Relaxed structures: LaIn0.75Lu0.25O3/KTa0.75Nb0.25O3 on PrScO3(001)

Each layer is strained to the substrate's lattice, and an alloy is one ordered cell. In a superlattice, the layers' middles were held while the interfaces relaxed.

Bulk LaIn0.75Lu0.25O3, strained in its (001) plane, started from a⁻a⁻c⁺ tilts (LaIn0.75Lu0.25O3), relaxed in r2SCAN:
{"group": "P-1", "cell": {"a": 5.708, "b": 5.708, "c": 8.523, "alpha": 90.18, "beta": 90.21, "gamma": 90.0}, "sites": [["In", "1a", 0, 0, 0], ["In", "1b", 0, 0, 0.5], ["In", "1e", 0.5, 0.5, 0], ["La", "2i", 0.0133, 0.5464, 0.7509], ["La", "2i", 0.4841, 0.0441, 0.7535], ["Lu", "1h", 0.5, 0.5, 0.5], ["O", "2i", 0.1117, 0.0385, 0.2485], ["O", "2i", 0.1932, 0.3019, 0.5613], ["O", "2i", 0.2, 0.2991, 0.9381], ["O", "2i", 0.2995, 0.8041, 0.5649], ["O", "2i", 0.2999, 0.7991, 0.9394], ["O", "2i", 0.3928, 0.5373, 0.2496]]}

Bulk LaIn0.75Lu0.25O3, strained in its (001) plane, started from a⁻a⁻c⁻ tilts (LaIn0.75Lu0.25O3), relaxed in r2SCAN:
{"group": "P-1", "cell": {"a": 5.708, "b": 5.708, "c": 8.523, "alpha": 90.19, "beta": 90.21, "gamma": 90.0}, "sites": [["In", "1a", 0, 0, 0], ["In", "1b", 0, 0, 0.5], ["In", "1e", 0.5, 0.5, 0], ["La", "2i", 0.0133, 0.5464, 0.7509], ["La", "2i", 0.4841, 0.0441, 0.7536], ["Lu", "1h", 0.5, 0.5, 0.5], ["O", "2i", 0.1117, 0.0385, 0.2485], ["O", "2i", 0.1931, 0.302, 0.5612], ["O", "2i", 0.1999, 0.2992, 0.9381], ["O", "2i", 0.2995, 0.8041, 0.5649], ["O", "2i", 0.3, 0.7992, 0.9394], ["O", "2i", 0.3929, 0.5373, 0.2496]]}

A superlattice of the two layers (10 In, 11 K, 13 La, 3 Lu, 3 Nb, 72 O and 8 Ta atoms), relaxed in r2SCAN:
120
Lattice="5.708 0 0 0 5.708 0 -0.0998 -0.0882 49.5665" pbc="T T T"
O 4.13 1.163 0.01
O 4.581 4.111 0.009
O 0.141 0.021 1.919
K 0.033 2.833 2.019
K 2.883 5.681 2.024
O 2.724 2.863 2.069
O 4.274 1.423 3.939
Nb 2.976 2.847 3.948
O 4.276 4.282 3.939
Ta 0.123 -0.005 4.005
O 1.401 1.402 4.02
O 1.393 4.298 4.017
K 2.886 -0.002 5.972
O 5.68 0 5.965
K 0.031 2.852 5.974
O 2.859 2.855 5.978
Ta 0 0 7.952
O 1.427 1.427 7.952
O 4.281 1.427 7.952
Ta 2.854 2.854 7.952
O 1.427 4.281 7.952
O 4.281 4.281 7.952
O 0 0 9.939
K 2.854 0 9.943
K 0 2.854 9.943
O 2.854 2.854 9.939
Ta 0 0 11.928
O 1.425 1.425 11.928
O 4.283 1.425 11.928
Nb 2.854 2.854 11.928
O 1.425 4.283 11.928
O 4.283 4.283 11.928
O 0 0 13.917
K 2.854 0 13.912
K 0 2.854 13.912
O 2.854 2.854 13.916
Ta 0.001 0.097 15.902
O 1.413 1.409 15.882
O 4.286 1.41 15.924
Ta 2.844 2.952 15.901
O 1.426 4.263 15.882
O 4.264 4.262 15.926
O 0.062 -0.021 17.891
K 2.834 0.07 17.856
O 2.763 2.828 17.885
K -0.001 2.911 17.871
O 4.252 1.395 19.76
O 4.268 4.283 19.757
Ta 5.661 0.128 19.889
Nb 2.873 3.015 19.882
O 1.422 1.382 20.05
O 1.476 4.339 20.042
O 3.109 2.75 21.757
O 5.33 5.659 21.796
La 2.816 0.264 22.02
K 0.028 2.969 21.953
O 1.344 1.539 23.562
O 1.893 4.624 23.617
In 2.869 2.843 24.033
In 0.091 5.637 24.012
O 4.071 1.117 24.338
O 4.593 3.99 24.534
La 2.964 5.461 26.03
O 0.646 0.185 26.143
La -0.046 2.563 26.117
O 2.264 3.053 26.14
O 4.011 1.109 27.653
O 4.621 3.952 27.735
In -0.004 -0.025 28.257
Lu 2.862 2.837 28.261
O 1.11 1.69 28.784
O 1.695 4.55 28.836
La 2.736 0.224 30.422
O 3.453 2.607 30.397
La 0.063 3.093 30.385
O 5.044 5.463 30.399
O 1.105 1.675 31.993
O 1.675 4.529 32.005
In -0.038 -0.034 32.521
In 2.816 2.82 32.521
O 3.956 1.111 33.037
O 4.526 3.965 33.049
O 0.592 0.179 34.639
La 5.586 2.548 34.644
O 2.196 3.026 34.648
La 2.899 5.416 34.622
O 3.947 1.073 36.229
O 4.553 3.939 36.26
In -0.054 -0.047 36.782
Lu 2.8 2.807 36.782
O 1.047 1.674 37.304
O 1.654 4.54 37.335
La 2.702 0.197 38.943
O 3.404 2.587 38.916
La 0.015 3.065 38.921
O 5.009 5.434 38.925
O 1.071 1.65 40.518
O 1.642 4.506 40.528
In -0.075 -0.059 41.039
In 2.784 2.796 41.037
O 3.924 1.091 41.573
O 4.488 3.945 41.587
La 2.859 5.39 43.148
O 0.55 0.152 43.156
La 5.548 2.521 43.175
O 2.159 3.002 43.155
O 3.889 1.015 44.791
O 4.541 3.884 44.838
In -0.07 -0.08 45.288
Lu 2.738 2.774 45.284
O 0.976 1.673 45.788
O 1.652 4.544 45.826
O 3.269 2.604 47.396
La -0.083 2.987 47.445
La 2.708 0.134 47.467
O 5.105 5.488 47.459
O 1.098 1.428 49.062
O 1.426 4.425 49.059
In 2.756 2.799 49.532
Ta 5.535 -0.075 49.558
